Relaxed point defects in TiVO3 (R-3)

Each is one defect in a periodic cell, named by the atoms that it adds and removes. Nearby atoms may have rearranged, and its site needn't be the most stable one. Unless it was free, the lattice is the bulk crystal's, which may come from another functional.

One O vacancy (O47Ti16V16), relaxed in r2SCAN:
79
Lattice="5.0526 -8.7514 0 -10.1053 0 0 20.2105 -11.6686 -9.3024" pbc="T T T"
V 15.164 -17.512 -9.136
V 20.202 -17.5 -9.143
V 12.643 -13.13 -9.142
V 17.68 -13.123 -9.141
O 13.365 -17.583 -8.102
O 18.403 -17.576 -8.105
O 10.935 -15.914 -8.098
O 15.992 -15.912 -8.101
O 13.597 -14.649 -8.102
O 18.656 -14.63 -8.099
O 10.865 -13.209 -8.085
O 15.886 -13.201 -8.105
O 8.371 -11.529 -8.096
O 13.444 -11.544 -8.072
O 11.08 -10.289 -8.069
O 16.099 -10.26 -8.1
Ti 10.092 -11.693 -7.262
Ti 12.635 -16.055 -7.24
Ti 17.687 -16.023 -7.242
Ti 15.155 -11.673 -7.241
Ti 10.122 -14.592 -6.709
Ti 15.154 -14.589 -6.716
Ti 7.586 -10.219 -6.716
Ti 12.632 -10.165 -6.708
O 9.144 -15.986 -5.856
O 14.2 -15.997 -5.859
O 11.812 -14.722 -5.854
O 16.857 -14.706 -5.86
O 14.421 -13.054 -5.862
O 9.377 -13.044 -5.869
O 6.607 -11.612 -5.857
O 9.262 -10.35 -5.853
O 6.842 -8.675 -5.858
O 14.293 -10.363 -5.832
O 11.901 -8.653 -5.846
V 7.593 -13.115 -4.822
V 12.619 -13.101 -4.846
V 5.049 -8.755 -4.813
V 10.108 -8.768 -4.821
V 10.188 -11.642 -4.552
V 5.053 -11.676 -4.483
V 2.528 -7.282 -4.484
V 7.584 -7.294 -4.488
O 8.338 -11.744 -3.46
O 8.545 -8.81 -3.453
O 0.727 -7.364 -3.455
O 5.79 -7.37 -3.45
O -1.703 -5.683 -3.459
O 3.369 -5.697 -3.455
O 0.972 -4.433 -3.455
O 6.017 -4.422 -3.463
O 3.27 -11.747 -3.437
O 0.838 -10.068 -3.449
O 5.886 -10.081 -3.448
O 3.49 -8.803 -3.446
Ti 2.531 -10.208 -2.588
Ti 7.588 -10.227 -2.601
Ti -0.003 -5.828 -2.596
Ti 5.065 -5.828 -2.593
Ti -0.001 -8.746 -2.068
Ti 5.061 -8.749 -2.061
Ti -2.526 -4.372 -2.072
Ti 2.537 -4.378 -2.073
O -0.957 -10.153 -1.209
O 4.094 -10.148 -1.199
O 1.693 -8.882 -1.208
O 6.752 -8.888 -1.203
O -0.742 -7.213 -1.209
O 4.32 -7.219 -1.204
O -3.485 -5.781 -1.208
O 1.557 -5.772 -1.212
O -0.832 -4.504 -1.208
O 4.23 -4.516 -1.204
O -3.258 -2.839 -1.207
O 1.802 -2.844 -1.211
V -2.53 -7.3 -0.152
V 2.513 -7.286 -0.171
V -5.051 -2.92 -0.169
V 0.007 -2.918 -0.167
